Relaxed surfaces of Th11Te10O12 (I4/mmm)

Miller indices refer to the conventional cell with roughly a = 4.1 Å, c = 83.0 Å. A slab's termination, or an adsorbate's site, needn't be the most stable one. Unless it was free, the lattice is the bulk crystal's, which may come from another functional.

A (001) slab (12 O, 10 Te and 11 Th atoms), relaxed in r2SCAN+rVV10:
33
Lattice="4.097 0 0 0 4.097 0 0 0 54.9955" pbc="T T F"
Te 0 0 7.7
Th 2.049 2.049 9.299
O 2.049 0 10.582
O 0 2.049 10.582
Th 0 0 11.871
Te 2.049 2.049 13.379
Te 0 0 15.565
Th 2.049 2.049 17.072
O 2.049 0 18.365
O 0 2.049 18.365
Th 0 0 19.657
Te 2.049 2.049 21.161
Te 0 0 23.325
Th 2.049 2.049 24.826
O 2.049 0 26.146
O 0 2.049 26.146
Th 0 0 27.498
O 2.049 0 28.85
O 0 2.049 28.85
Th 2.049 2.049 30.169
Te 0 0 31.67
Te 2.049 2.049 33.834
Th 0 0 35.339
O 2.049 0 36.631
O 0 2.049 36.631
Th 2.049 2.049 37.923
Te 0 0 39.431
Te 2.049 2.049 41.616
Th 0 0 43.125
O 2.049 0 44.413
O 0 2.049 44.413
Th 2.049 2.049 45.697
Te 0 0 47.296

A (118) slab (48 O, 40 Te and 44 Th atoms), relaxed in r2SCAN+rVV10 with the first 50 atoms held:
132
Lattice="5.794 0 0 2.897 43.1334 0 0 0 28.1375" pbc="T T F"
Th 2.897 3.653 11.987
Th 2.897 14.401 11.977
Th 5.794 35.891 11.956
O 1.449 21.026 12.321
O 4.346 21.026 12.321
Te 5.794 26.202 12.261
Te 5.794 15.851 12.382
Th 5.794 6.142 12.681
Th 2.897 27.652 12.666
Th 2.897 38.464 12.673
O 1.449 12.767 13.026
O 4.346 12.767 13.026
Te 2.897 17.943 12.965
Te 2.897 7.592 13.086
Th 5.794 19.393 13.37
Th 5.794 30.141 13.36
Th 5.794 41.036 13.391
O 1.449 4.508 13.729
O 4.346 4.508 13.729
Te 5.794 9.684 13.669
O 4.346 36.772 13.706
O 7.243 36.772 13.706
Te 2.897 31.589 13.764
Te 2.897 42.481 13.794
Th 2.897 11.134 14.074
Th 2.897 21.882 14.064
Te 5.794 33.668 14.344
Te 2.897 1.426 14.374
O 4.346 28.507 14.408
O 7.243 28.507 14.408
O 4.346 39.376 14.432
O 7.243 39.376 14.432
Te 5.794 23.331 14.468
Th 2.897 35.113 14.746
Th 5.794 2.874 14.778
Th 5.794 13.622 14.768
O 1.449 20.248 15.112
O 4.346 20.248 15.112
Te 2.897 25.424 15.052
Te 2.897 15.072 15.172
Th 2.897 5.363 15.472
Th 5.794 26.874 15.456
Th 5.794 37.685 15.464
O 1.449 11.989 15.816
O 4.346 11.989 15.816
Te 5.794 17.165 15.756
Te 5.794 6.813 15.876
Th 2.897 18.615 16.16
Th 2.897 29.363 16.15
Th 2.897 40.258 16.182
Te 5.74 0.525 7.716
Th 5.754 42.446 8.199
O 4.217 5.969 8.503
Te 2.749 3.009 8.622
Te 5.794 24.965 8.613
Th 2.897 23.422 8.827
Te 2.897 28.169 8.791
O 4.431 40.861 9.067
O 7.094 40.867 9.069
Th 5.586 4.491 9.237
Te 2.899 16.562 9.204
Th 5.796 15.204 9.498
Te 5.794 31.562 9.54
O 1.596 21.913 9.657
O 4.198 21.913 9.657
Th 3.04 7.004 9.975
Te 5.927 8.32 10.027
Te 5.795 18.8 10.035
Th 5.794 28.326 9.998
Th 5.779 39.205 10.169
O 1.317 13.662 10.371
O 4.492 13.665 10.374
Th 2.872 41.78 10.546
Th 2.897 20.131 10.604
Te 2.942 10.534 10.722
Th 2.897 30.992 10.725
O 1.433 5.301 10.902
O 4.338 5.269 11.039
Te 2.874 0.217 11.067
O 4.473 37.563 11.079
O 7.099 37.566 11.079
Th 5.794 22.587 11.248
Te 2.896 34.286 11.176
Th 5.806 11.943 11.291
Te 5.769 2.201 11.491
O 4.353 29.304 11.613
O 7.235 29.304 11.613
Te 2.897 24.319 11.675
O 4.355 40.18 11.695
O 7.217 40.181 11.691
Te 2.908 8.774 16.328
O 1.451 3.747 16.408
O 4.324 35.939 16.383
O 7.264 35.94 16.382
O 4.357 3.72 16.541
Te 5.794 30.868 16.518
Te 5.748 41.698 16.738
Th 5.794 21.113 16.87
Th 5.816 10.421 16.957
Te 2.896 32.816 16.977
O 4.206 38.529 17.037
O 7.373 38.532 17.044
O 4.347 27.78 17.066
O 7.241 27.78 17.066
Te 2.897 22.41 17.291
Te 5.654 0.712 17.418
Th 2.737 2.024 17.496
Th 2.91 12.815 17.565
Th 5.793 34.341 17.615
O 1.309 19.325 17.767
O 4.488 19.325 17.768
Te 5.794 24.528 17.862
Th 2.895 36.894 17.955
Te 5.803 14.193 18.066
Th 5.996 4.576 18.207
Th 2.897 26.194 18.412
O 1.638 11.062 18.451
O 4.215 11.063 18.456
Th 5.796 17.817 18.652
Te 3.043 5.984 18.791
Te 2.9 16.427 18.899
O 1.55 3.079 18.951
Th 5.794 28.437 19.02
O 4.224 35.244 19.007
O 7.36 35.244 19.006
Th 2.937 9.424 19.264
Te 2.897 30.244 19.429
Te 5.853 8.197 19.661
O 4.334 27.074 19.706
O 7.253 27.073 19.706
Th 2.896 33.58 19.911
Te 5.793 32.606 20.557

A (116) slab (48 O, 40 Te and 44 Th atoms), relaxed in r2SCAN+rVV10 with the first 56 atoms held:
132
Lattice="5.794 0 0 0 42.4469 0 0 0 28.8975" pbc="T T F"
Th 0 22.87 12.144
O 1.449 16.236 12.236
O 4.346 16.236 12.236
Te 0 37.179 12.177
Th 0 9.602 12.328
Th 2.897 38.646 12.484
Te 2.897 11.076 12.636
O 1.449 32.033 12.581
O 4.346 32.033 12.581
Th 2.897 25.399 12.673
Te 0 26.872 12.981
Th 0 41.261 13.031
Te 0 13.202 13.081
Th 2.897 14.675 13.389
Te 2.897 28.999 13.426
O 1.449 8.041 13.481
O 4.346 8.041 13.481
Th 2.897 1.428 13.578
Th 0 30.472 13.734
O 1.449 23.838 13.826
O 4.346 23.838 13.826
Te 0 2.896 13.885
Th 0 17.204 13.918
Te 2.897 18.677 14.226
O 1.449 39.641 14.172
O 4.346 39.641 14.172
Te 2.897 5.009 14.327
Th 2.897 33.001 14.263
Th 0 6.48 14.635
Te 0 34.472 14.571
Te 0 20.804 14.671
O 1.449 42.287 14.726
O 4.346 42.287 14.726
Th 2.897 22.277 14.979
Te 2.897 36.585 15.013
O 1.449 15.643 15.072
O 4.346 15.643 15.072
Th 2.897 9.009 15.164
Th 0 38.053 15.32
O 1.449 31.44 15.416
O 4.346 31.44 15.416
Te 0 10.483 15.472
Th 0 24.806 15.508
Te 2.897 26.279 15.817
Te 2.897 12.609 15.917
Th 2.897 40.667 15.867
Th 0 14.082 16.225
O 1.449 7.448 16.317
O 4.346 7.448 16.317
Te 0 28.405 16.261
Th 0 0.835 16.413
Th 2.897 29.879 16.57
Te 2.897 2.303 16.72
O 1.449 23.245 16.662
O 4.346 23.245 16.662
Th 2.897 16.611 16.754
Te 0.067 3.748 7.781
O 1.494 9.2 8.164
Th 2.947 2.503 8.301
Te 3.063 6.276 8.467
Th 0.206 7.703 8.999
O 1.604 1.009 9.262
O 4.273 1 9.261
Th 2.7 10.299 9.556
Te 5.601 11.652 9.567
O 4.261 16.748 9.701
Te 2.848 27.326 9.77
O 1.354 32.532 10.046
Te 2.697 13.869 10.059
Th 5.769 26.017 10.145
Te 5.645 29.622 10.455
Th 2.917 41.848 10.485
O 4.385 8.643 10.617
Th 5.562 15.262 10.551
Th 0.033 1.997 10.697
O 1.47 8.639 10.737
Th 2.678 31.07 10.901
Te 2.936 3.605 11.101
Th 3.057 17.847 11.116
O 1.29 24.533 11.131
O 4.471 24.538 11.135
Te 0.133 19.213 11.153
Te 0.059 5.596 11.411
Th 0.159 33.645 11.463
Te 3.026 34.997 11.461
O 1.596 40.313 11.492
O 4.223 40.306 11.49
Te 2.935 21.437 11.69
Th 2.963 7.068 11.763
O 1.473 0.493 11.935
O 4.343 0.492 11.939
O 1.447 38.989 16.957
O 4.371 38.988 16.962
Te 0.017 18.078 17.111
Th 0.07 32.419 17.131
Te 0.121 4.481 17.432
Th 3.045 5.837 17.433
Te 2.91 20.06 17.386
O 1.327 41.621 17.407
O 4.494 41.614 17.405
Te 2.962 33.883 17.49
O 1.44 15.051 17.804
Te 0.043 35.877 17.791
O 4.345 15.037 17.948
Th 0.01 21.736 17.896
Th 5.553 8.418 18.005
O 4.381 30.85 18.16
Th 2.934 37.483 18.201
Th 2.893 24.165 18.346
O 1.491 30.832 18.282
Th 0.022 40.079 18.412
Te 2.691 9.825 18.487
Te 5.759 25.586 18.812
O 4.241 6.943 18.853
Te 5.597 12.047 18.996
Th 2.697 13.408 18.994
O 1.621 22.483 19.347
O 4.2 22.48 19.348
Te 2.771 27.854 19.34
Th 5.65 29.199 19.333
Th 0.175 16.008 19.544
O 1.381 38.478 19.635
O 4.506 38.469 19.633
Th 3.139 31.772 19.903
Te 3.025 17.43 20.046
Th 2.926 20.903 20.272
O 1.497 14.53 20.377
Te 0.186 33.23 20.423
Th 0.057 36.97 20.594
O 4.463 30.305 20.736
Te 0.045 19.717 20.766
Te 2.974 35.734 21.122

A (1 0 11) slab (60 O, 50 Te and 55 Th atoms), relaxed in r2SCAN+rVV10:
165
Lattice="4.097 0 0 -2.0485 47.2648 0 0 0 33.2521" pbc="T T F"
Te 0 1.951 6.671
Te 0 13.29 7.553
O 2.049 45.989 7.838
Te 0 21.715 7.928
Th 2.049 0.074 8.076
O 0 9.826 8.229
Te 0 38.277 8.322
Te 0 30.235 8.463
O 0 18.243 8.577
Th 2.049 11.128 8.734
O 0 42.932 8.803
Th 2.049 19.531 9.077
O 0 26.767 9.054
Th 2.049 44.263 9.202
Th 0 7.888 9.348
O 0 34.961 9.309
Th 0 16.246 9.596
Th 2.049 28.023 9.599
Th 2.049 36.211 9.747
O 0 45.48 9.723
Te 2.049 5.34 9.886
O 2.049 8.797 9.856
Th 0 24.734 10.014
Th 0 41.115 10.057
O 2.049 17.206 10.164
Te 0 1.016 10.549
Th 0 33.041 10.465
O 2.049 42.215 10.527
Te 2.049 13.894 10.561
O 2.049 25.699 10.596
Te 2.049 22.368 10.912
O 2.049 34.049 10.963
Te 0 11.11 11.274
Te 2.049 39.038 11.36
Te 2.049 30.783 11.522
O 2.049 44.808 11.513
O 0 7.715 11.621
Te 0 19.597 11.62
Th 0 46.145 11.903
O 0 16.22 11.981
Te 0 28.061 12.143
Te 0 36.448 12.321
Th 2.049 8.812 12.357
O 0 24.684 12.38
O 0 41.613 12.42
Th 0 5.458 12.581
Th 2.049 17.304 12.668
O 0 33.16 12.882
Th 2.049 42.886 12.906
Th 0 14.05 13.107
Th 2.049 25.767 13.098
O 2.049 6.567 13.261
O 0 44.154 13.402
Te 2.049 3.058 13.466
Th 0 22.513 13.465
Th 2.049 34.284 13.534
O 2.049 15.143 13.768
Th 0 39.632 13.808
Te 2.049 11.736 14.129
Th 0 31.078 14.053
O 2.049 23.611 14.154
O 2.049 40.868 14.29
Te 2.049 46.919 14.358
Te 2.049 20.222 14.487
O 2.049 32.18 14.719
Te 0 8.904 14.823
O 0 5.456 14.99
Te 2.049 28.775 15.037
Te 2.049 37.447 15.108
Te 0 17.455 15.198
O 2.049 43.446 15.249
O 0 14.068 15.552
Te 0 25.941 15.608
Th 2.049 6.513 15.696
Th 0 44.699 15.683
O 0 22.535 15.93
Th 0 3.257 16.082
Te 0 34.583 16.088
Th 2.049 15.153 16.218
O 0 40.119 16.156
O 0 31.167 16.512
Th 2.049 23.623 16.58
Th 2.049 41.405 16.626
O 2.049 4.378 16.74
Th 0 11.923 16.672
Th 0 20.393 17.034
O 0 42.691 17.097
Te 2.049 0.963 17.164
Th 2.049 32.289 17.17
O 2.049 13.011 17.322
Te 2.049 9.604 17.644
Th 0 29.033 17.556
Th 0 38.111 17.569
O 2.049 21.477 17.7
O 2.049 39.364 18.003
Te 2.049 18.091 18.054
Te 2.049 45.363 18.145
Te 0 6.77 18.215
O 2.049 30.089 18.262
Te 2.049 26.642 18.429
O 0 3.366 18.533
Te 0 15.323 18.765
Te 2.049 35.892 18.895
O 2.049 41.942 18.962
O 0 11.934 19.098
Te 0 23.809 19.123
Th 2.049 4.467 19.199
Th 0 43.178 19.444
O 0 20.403 19.484
Th 0 1.262 19.718
Th 2.049 13.032 19.787
Te 0 32.488 19.786
O 0 38.656 19.85
O 0 28.978 19.991
Th 2.049 21.495 20.145
Th 0 9.778 20.154
Th 2.049 39.924 20.346
O 2.049 2.386 20.37
Th 0 18.241 20.584
Th 2.049 30.087 20.672
O 0 41.197 20.832
O 2.049 10.861 20.872
Th 0 26.734 20.895
Te 0 46.362 20.931
Te 2.049 7.484 21.109
O 2.049 19.326 21.271
Th 0 36.665 21.349
Te 2.049 15.948 21.632
O 2.049 27.83 21.631
Te 0 4.762 21.73
O 2.049 38.002 21.739
Te 2.049 43.772 21.892
Te 2.049 24.435 21.978
O 0 1.497 22.289
Te 0 13.177 22.34
O 0 9.846 22.656
Te 0 21.652 22.691
Te 2.049 34.53 22.703
O 2.049 40.595 22.725
Th 2.049 2.504 22.787
O 0 18.339 23.088
Th 2.049 10.811 23.238
Th 0 41.696 23.195
O 0 26.748 23.396
Te 0 30.205 23.366
O 0 37.33 23.529
Th 2.049 46.6 23.505
Th 0 7.522 23.653
Th 2.049 19.299 23.656
O 2.049 0.585 23.943
Th 2.049 27.658 23.904
Th 2.049 38.547 24.05
O 2.049 8.778 24.198
Th 0 16.014 24.175
O 0 39.879 24.45
Th 0 24.418 24.518
O 2.049 17.303 24.675
Te 2.049 5.31 24.789
Te 0 44.533 24.93
O 2.049 25.719 25.024
Th 0 35.471 25.176
Te 2.049 13.83 25.324
O 2.049 36.822 25.414
Te 2.049 22.255 25.699
Te 2.049 33.594 26.581

A (114) slab (48 O, 40 Te and 44 Th atoms), relaxed in r2SCAN+rVV10 with the first 46 atoms held:
132
Lattice="5.794 0 0 2.897 41.9497 0 0 0 27.089" pbc="T T F"
Te 2.897 36.219 11.534
Th 5.794 37.704 11.741
Th 5.794 16.808 11.752
O 1.449 7.636 11.935
O 4.346 7.636 11.935
Te 2.897 18.299 11.96
Th 2.897 40.349 12.11
Te 5.794 20.45 12.26
O 4.346 31.112 12.284
O 7.243 31.112 12.284
Th 2.897 1.045 12.479
Th 2.897 21.941 12.468
Te 5.794 2.53 12.686
Th 5.794 24.5 12.825
Te 2.897 4.668 12.984
O 1.449 15.328 13.008
O 4.346 15.328 13.008
Te 2.897 25.99 13.033
Th 5.794 6.156 13.192
Te 5.794 28.142 13.333
O 4.346 38.81 13.358
O 7.243 38.81 13.358
Th 2.897 8.716 13.549
Th 2.897 29.633 13.54
O 4.346 41.488 13.731
O 7.243 41.488 13.731
Te 5.794 10.207 13.756
Th 5.794 32.192 13.897
Te 2.897 12.358 14.056
O 4.346 23.02 14.081
O 7.243 23.02 14.081
Te 2.897 33.681 14.105
Th 5.794 13.849 14.264
Te 5.794 35.819 14.403
Th 2.897 16.408 14.621
Th 2.897 37.304 14.61
O 1.449 7.236 14.805
O 4.346 7.236 14.805
Te 5.794 17.899 14.829
Th 5.794 39.949 14.979
Te 2.897 20.05 15.129
O 4.346 30.712 15.154
O 7.243 30.712 15.154
Th 5.794 0.645 15.348
Th 5.794 21.541 15.337
Te 2.897 2.13 15.555
Te 2.897 14.226 7.531
Te 5.794 11.043 7.721
Te 5.794 17.672 7.748
Te 5.794 37.64 7.812
Th 2.897 9.558 8.126
Te 2.897 34.523 8.11
O 4.213 41.854 8.3
O 7.375 41.854 8.3
Th 5.794 33.036 8.478
O 4.314 23.726 8.628
O 7.274 23.726 8.628
Th 5.794 14.598 8.658
Th 2.897 17.328 9.015
O 1.608 8.16 9.133
O 4.186 8.16 9.133
Te 2.897 20.51 9.113
Th 2.897 37.949 9.087
Th 5.794 40.861 9.28
Th 5.794 1.175 9.435
Th 5.794 22.508 9.483
O 4.501 31.637 9.478
O 7.087 31.637 9.478
Te 2.897 2.861 9.622
Th 2.897 24.799 9.811
Te 5.794 5.249 9.997
Te 5.794 26.488 10.093
O 1.438 15.764 10.177
O 4.356 15.764 10.177
Th 2.897 6.472 10.334
Te 2.897 28.72 10.356
O 4.279 39.076 10.484
O 7.309 39.076 10.484
Th 5.794 8.944 10.596
Th 5.794 29.945 10.68
Te 2.897 10.787 10.86
Th 2.897 32.432 10.944
O 4.366 41.82 11.003
O 7.222 41.82 11.003
Te 5.794 12.769 11.126
Te 5.794 34.248 11.216
O 4.337 23.373 11.325
O 7.251 23.373 11.325
Th 2.897 14.257 11.475
Th 2.897 24.092 15.614
O 1.457 14.976 15.764
O 4.337 14.976 15.764
Te 5.794 4.1 15.873
Te 5.794 25.579 15.963
Th 2.897 5.916 16.145
O 4.325 38.478 16.086
O 7.263 38.478 16.086
Te 2.897 27.562 16.229
Th 5.794 8.404 16.409
Th 5.794 29.405 16.493
O 4.412 41.222 16.605
O 7.176 41.222 16.605
Te 2.897 9.629 16.733
Th 2.897 31.876 16.755
O 4.356 22.584 16.912
O 7.232 22.584 16.912
Te 5.794 11.86 16.996
Te 5.794 33.1 17.092
Th 2.897 13.55 17.278
Te 2.897 35.488 17.467
O 1.293 6.711 17.611
O 4.501 6.711 17.611
Th 5.794 15.84 17.606
Th 5.794 37.173 17.654
Th 2.897 39.437 17.809
Th 2.897 0.4 18.002
Te 2.897 17.838 17.976
O 4.186 30.189 17.956
O 7.402 30.189 17.956
Th 2.897 21.021 18.074
Th 5.794 23.751 18.431
O 1.48 14.623 18.461
O 4.314 14.623 18.461
Th 5.794 5.313 18.611
O 4.478 38.444 18.789
O 7.11 38.444 18.789
Te 2.897 3.826 18.979
Th 2.897 28.791 18.963
Te 5.794 0.708 19.277
Te 5.794 20.676 19.341
Te 5.794 27.305 19.368
Te 2.897 24.123 19.558

A (118) slab (48 O, 40 Te and 44 Th atoms), relaxed in r2SCAN+rVV10 with the first 44 atoms held:
132
Lattice="5.794 0 0 2.897 43.1334 0 0 0 26.792" pbc="T T F"
O 1.449 19.47 11.649
O 4.346 19.47 11.649
Te 5.794 24.646 11.588
Te 5.794 14.294 11.709
Th 5.794 4.585 12.009
Th 2.897 26.096 11.993
Th 2.897 36.907 12.001
Te 2.897 16.386 12.293
Te 2.897 6.035 12.413
O 1.449 11.211 12.353
O 4.346 11.211 12.353
Th 5.794 17.836 12.697
Th 5.794 28.585 12.687
Th 5.794 39.48 12.718
Te 5.794 8.127 12.997
O 4.346 35.216 13.033
O 7.243 35.216 13.033
O 1.449 2.951 13.057
O 4.346 2.951 13.057
Te 2.897 30.032 13.091
Te 2.897 40.924 13.121
Th 2.897 9.577 13.401
Th 2.897 20.325 13.391
O 4.346 26.951 13.735
O 7.243 26.951 13.735
Te 5.794 32.112 13.671
Te 5.794 43.003 13.701
Te 5.794 21.775 13.795
O 4.346 37.82 13.759
O 7.243 37.82 13.759
Th 5.794 1.318 14.105
Th 5.794 12.066 14.095
Th 2.897 33.556 14.074
O 1.449 18.691 14.439
O 4.346 18.691 14.439
Te 2.897 23.867 14.379
Te 2.897 13.516 14.499
Th 2.897 3.807 14.799
Th 5.794 25.317 14.783
Th 5.794 36.129 14.791
O 1.449 10.432 15.143
O 4.346 10.432 15.143
Te 5.794 15.608 15.083
Te 5.794 5.257 15.204
Te 2.897 2.932 7.331
Te 5.794 23.025 7.547
Te 5.794 34.766 7.469
Th 2.897 22.096 8.186
Te 5.794 6.277 8.386
Te 2.897 14.874 8.416
O 4.341 28.379 8.42
O 7.247 28.379 8.42
O 4.208 38.874 8.433
O 7.38 38.874 8.433
Th 5.794 3.049 8.651
Te 2.897 25.289 8.747
Th 5.794 13.695 8.806
Th 2.897 35.082 8.752
O 1.606 20.386 9.05
O 4.188 20.386 9.05
Th 5.794 27.01 9.111
Th 5.794 37.771 9.289
Th 2.897 5.525 9.417
Te 5.794 17.187 9.371
O 1.305 12.069 9.687
O 4.489 12.069 9.687
Th 2.897 29.232 9.721
Th 2.897 39.995 9.72
Te 2.897 8.859 9.937
Th 2.897 18.707 9.904
Te 5.794 41.686 10.091
O 1.44 3.829 10.27
O 4.354 3.829 10.27
Te 5.794 30.894 10.253
O 4.275 35.907 10.275
O 7.313 35.907 10.275
Th 5.794 21.091 10.482
Te 5.794 0.695 10.602
Th 5.794 10.442 10.644
Te 2.897 32.778 10.658
O 4.353 27.687 11.077
O 7.235 27.687 11.077
O 4.373 38.537 11.105
O 7.215 38.537 11.105
Th 2.897 12.822 11.2
Te 2.897 22.647 11.182
Th 5.794 34.246 11.343
Th 2.897 2.003 11.411
Th 2.897 27.9 15.381
Th 2.897 38.79 15.449
Te 2.897 7.255 15.61
Th 2.897 17.08 15.592
O 1.441 2.215 15.715
O 4.353 2.215 15.715
O 4.318 34.499 15.687
O 7.27 34.499 15.687
Th 5.794 19.46 16.148
Te 5.794 40.257 16.134
Te 5.794 29.207 16.19
Th 5.794 8.811 16.31
O 4.354 26.073 16.523
O 7.234 26.073 16.523
O 4.416 37.129 16.517
O 7.172 37.129 16.517
Te 2.897 42.142 16.539
Te 2.897 31.35 16.701
Th 2.897 11.196 16.888
Te 2.897 21.043 16.855
Th 2.897 0.67 17.071
O 1.305 17.833 17.105
O 4.489 17.833 17.105
Th 5.794 33.041 17.072
Te 5.794 12.715 17.421
Th 2.897 24.377 17.375
Th 2.897 35.264 17.503
Th 5.794 2.892 17.681
O 1.606 9.516 17.742
O 4.188 9.516 17.742
Te 2.897 4.613 18.045
Th 5.794 16.207 17.986
Th 5.794 37.953 18.04
Th 5.794 26.853 18.141
O 1.453 1.524 18.372
O 4.341 1.524 18.372
Te 2.897 15.028 18.376
Te 5.794 23.625 18.406
O 4.483 34.161 18.359
O 7.105 34.161 18.359
Th 2.897 7.806 18.606
Te 5.794 6.878 19.245
Te 2.897 38.27 19.323
Te 2.897 26.97 19.461
